Relaxed structures: Fd-3m C(110) on I-42m Cu2HgSiTe4(110)

6 cells of C(110) on 1 of Cu2HgSiTe4(110), with [1-14] along [1-11]; the film is strained by −0.7% and −4.3% in the plane and +0.3% along its normal. The learned potential PET-MAD placed the film on the substrate, for up to three pairs of terminations. DFT then relaxed up to 6 Å on each side of the interface, with the rest of the substrate held and the rest of the film rigid, and the same atoms of each slab alone.

The strained slab of Fd-3m C(110) alone (C132H12), relaxed in r2SCAN+rVV10:
144
Lattice="7.3147 0 0 -2.1922 6.9785 0 0 0 26.88" pbc="T T F"
C 5.474 0.695 6.773
C 2.475 0.919 6.774
C 1.451 1.861 6.772
C 5.766 2.079 6.772
C 4.743 3.021 6.772
C 1.744 3.246 6.773
C 0.717 4.185 6.771
C 5.035 4.405 6.77
C 4.013 5.347 6.772
C 1.01 5.57 6.771
C -0.014 6.512 6.772
C 4.303 6.731 6.774
C 0.113 0.097 7.858
C 4.541 0.355 7.857
C 3.407 1.259 7.86
C 0.517 1.522 7.856
C -0.619 2.422 7.858
C 3.809 2.686 7.858
C 2.673 3.587 7.861
C -0.214 3.848 7.858
C -1.351 4.747 7.856
C 3.079 5.012 7.858
C 1.942 5.91 7.856
C -0.946 6.171 7.857
C 2.553 0.953 9.149
C 5.844 2.116 9.148
C 5.114 4.44 9.147
C 1.091 5.604 9.146
C 4.383 6.768 9.147
C 5.384 0.666 9.151
C 1.361 1.827 9.151
C 4.653 2.991 9.153
C 1.82 3.276 9.151
C 0.631 4.154 9.152
C 3.924 5.318 9.152
C -0.1 6.482 9.151
C 0.077 0.081 10.409
C 4.563 0.368 10.409
C 3.369 1.244 10.409
C 0.54 1.531 10.409
C -0.653 2.407 10.409
C 3.832 2.694 10.409
C 2.639 3.57 10.409
C -0.19 3.858 10.409
C -1.384 4.733 10.409
C 3.102 5.021 10.409
C 1.908 5.896 10.409
C -0.921 6.184 10.409
C 5.381 0.663 11.672
C 2.552 0.95 11.672
C 1.358 1.826 11.672
C 5.844 2.113 11.672
C 4.65 2.989 11.672
C 1.821 3.276 11.672
C 0.627 4.152 11.672
C 5.113 4.439 11.672
C 3.919 5.315 11.672
C 1.09 5.602 11.672
C -0.103 6.478 11.672
C 4.382 6.765 11.672
C 0.077 0.081 12.934
C 4.563 0.368 12.934
C 3.369 1.244 12.934
C 0.54 1.531 12.934
C -0.653 2.407 12.934
C 3.832 2.694 12.934
C 2.639 3.57 12.934
C -0.19 3.858 12.934
C -1.384 4.733 12.934
C 3.102 5.021 12.934
C 1.908 5.896 12.934
C -0.921 6.184 12.934
C 5.381 0.663 14.197
C 2.552 0.95 14.197
C 1.358 1.826 14.197
C 5.844 2.113 14.197
C 4.65 2.989 14.197
C 1.821 3.276 14.197
C 0.627 4.152 14.197
C 5.113 4.439 14.197
C 3.919 5.315 14.197
C 1.09 5.602 14.197
C -0.103 6.478 14.197
C 4.382 6.765 14.197
C 0.077 0.081 15.459
C 4.563 0.368 15.459
C 3.369 1.244 15.459
C 0.54 1.531 15.459
C -0.653 2.407 15.459
C 3.832 2.694 15.459
C 2.639 3.57 15.459
C -0.19 3.858 15.459
C -1.384 4.733 15.459
C 3.102 5.021 15.459
C 1.908 5.896 15.459
C -0.921 6.184 15.459
C 5.38 0.662 16.716
C 2.551 0.949 16.717
C 1.357 1.825 16.716
C 5.843 2.112 16.717
C 4.649 2.988 16.716
C 1.821 3.276 16.717
C 0.627 4.151 16.716
C 5.113 4.439 16.717
C 3.919 5.314 16.716
C 1.09 5.602 16.717
C -0.104 6.478 16.716
C 4.382 6.765 16.717
C 0.078 0.082 17.976
C 4.562 0.367 17.976
C 3.37 1.245 17.976
C 0.539 1.531 17.976
C -0.653 2.408 17.976
C 3.831 2.694 17.976
C 2.639 3.571 17.976
C -0.192 3.857 17.976
C -1.384 4.734 17.976
C 3.1 5.02 17.976
C 1.908 5.898 17.976
C -0.923 6.183 17.976
C 5.391 0.672 19.215
C 2.541 0.941 19.214
C 1.368 1.835 19.215
C 5.833 2.104 19.214
C 4.66 2.999 19.215
C 1.81 3.267 19.214
C 0.637 4.162 19.215
C 5.102 4.43 19.214
C 3.929 5.325 19.215
C 1.08 5.593 19.214
C -0.093 6.488 19.215
C 4.372 6.756 19.214
H 4.814 0.494 20.12
H 3.117 1.123 20.12
H 0.791 1.657 20.12
H 6.409 2.287 20.12
H 4.083 2.82 20.12
H 2.386 3.45 20.12
H 0.06 3.983 20.12
H 5.678 4.613 20.12
H 3.352 5.146 20.12
H 1.655 5.776 20.12
H -0.671 6.309 20.12
H 4.948 6.939 20.12
